Relaxed crystal structures

Li2NiSiO4 (Pmn21), relaxed in r2SCAN:
{"group": "Pmn2_1", "cell": {"a": 6.284, "b": 5.265, "c": 4.808}, "sites": [["Li", "4b", 0.2504, 0.1723, 0], ["Ni", "2a", 0, 0.3139, 0.494], ["Si", "2a", 0, 0.6647, 0.0121], ["O", "2a", 0, 0.3691, 0.904], ["O", "2a", 0, 0.664, 0.3526], ["O", "4b", 0.2138, 0.8133, 0.9061]]}
